Relaxed crystal structures

FeCoB (I41/amd), relaxed in r2SCAN:
{"group": "I4_1/amd", "origin": 2, "cell": {"a": 2.924, "c": 25.513}, "sites": [["B", "8e", 0, 0.25, 0.0196], ["Co", "8e", 0, 0.25, 0.1019], ["Fe", "8e", 0, 0.25, 0.2061]]}

Fe2Co3B2 (I41/amd), relaxed in r2SCAN:
{"group": "I4_1/amd", "origin": 2, "cell": {"a": 2.88, "c": 32.326}, "sites": [["B", "8e", 0, 0.75, 0.0155], ["Co", "8e", 0.5, 0.25, 0.0346], ["Fe", "8e", 0, 0.75, 0.0834], ["Co", "4b", 0, 0.25, 0.375]]}

Fe5Co4B2 (I41/amd), relaxed in r2SCAN:
{"group": "I4_1/amd", "origin": 2, "cell": {"a": 2.866, "c": 54.825}, "sites": [["B", "8e", 0, 0.75, 0.0092], ["Fe", "8e", 0.5, 0.25, 0.0208], ["Co", "8e", 0, 0.75, 0.049], ["Fe", "8e", 0.5, 0.25, 0.0735], ["Co", "8e", 0, 0.75, 0.0995], ["Fe", "4b", 0, 0.25, 0.375]]}

Fe4Co3B2 (P4/mmm), relaxed in r2SCAN:
{"group": "P4/mmm", "cell": {"a": 7.85, "c": 2.886}, "sites": [["Co", "1a", 0, 0, 0], ["Co", "1c", 0.5, 0.5, 0], ["Co", "4l", 0.3511, 0, 0], ["B", "4j", 0.3052, 0.3052, 0], ["Fe", "4k", 0.1715, 0.1715, 0.5], ["Fe", "4o", 0.235, 0.5, 0.5]]}

Fe8Co7B2 (P4/mbm), relaxed in r2SCAN:
{"group": "P4/mbm", "cell": {"a": 5.575, "c": 11.793}, "sites": [["Co", "2a", 0, 0, 0], ["B", "4g", 0.3932, 0.8932, 0], ["Fe", "8k", 0.199, 0.699, 0.122], ["Co", "4e", 0, 0, 0.2497], ["Co", "4f", 0, 0.5, 0.2656], ["Fe", "8k", 0.2509, 0.7509, 0.3772], ["Co", "2b", 0, 0, 0.5], ["Co", "2c", 0, 0.5, 0.5]]}

Mn5Co4B2 (I41/amd), relaxed in r2SCAN:
{"group": "I4_1/amd", "origin": 2, "cell": {"a": 2.897, "c": 54.868}, "sites": [["B", "8e", 0, 0.75, 0.0089], ["Mn", "8e", 0.5, 0.25, 0.022], ["Co", "8e", 0, 0.75, 0.0479], ["Mn", "8e", 0.5, 0.25, 0.0742], ["Co", "8e", 0, 0.75, 0.0997], ["Mn", "4b", 0, 0.25, 0.375]]}

Fe5Co2B2 (I41/amd), relaxed in r2SCAN:
{"group": "I4_1/amd", "origin": 2, "cell": {"a": 2.876, "c": 43.776}, "sites": [["B", "8e", 0, 0.75, 0.0114], ["Fe", "8e", 0.5, 0.25, 0.0265], ["Fe", "8e", 0, 0.75, 0.0616], ["Co", "8e", 0.5, 0.25, 0.0929], ["Fe", "4a", 0, 0.75, 0.125]]}

Fe8Co5B2 (I41/amd), relaxed in r2SCAN:
{"group": "I4_1/amd", "origin": 2, "cell": {"a": 2.863, "c": 77.722}, "sites": [["B", "8e", 0, 0.75, 0.0064], ["Fe", "8e", 0.5, 0.25, 0.015], ["Fe", "8e", 0, 0.75, 0.0348], ["Co", "8e", 0.5, 0.25, 0.0525], ["Fe", "8e", 0, 0.75, 0.0707], ["Co", "8e", 0.5, 0.25, 0.0888], ["Fe", "8e", 0, 0.75, 0.1069], ["Co", "4b", 0, 0.25, 0.375]]}

Fe9Co6B2 (I41/amd), relaxed in r2SCAN:
{"group": "I4_1/amd", "origin": 2, "cell": {"a": 2.859, "c": 89.161}, "sites": [["B", "8e", 0, 0.75, 0.0056], ["Fe", "8e", 0.5, 0.25, 0.0131], ["Fe", "8e", 0, 0.75, 0.0303], ["Co", "8e", 0.5, 0.25, 0.0459], ["Fe", "8e", 0, 0.75, 0.0617], ["Co", "8e", 0.5, 0.25, 0.0776], ["Fe", "8e", 0, 0.75, 0.0933], ["Co", "8e", 0.5, 0.25, 0.1092], ["Fe", "4a", 0, 0.75, 0.125]]}
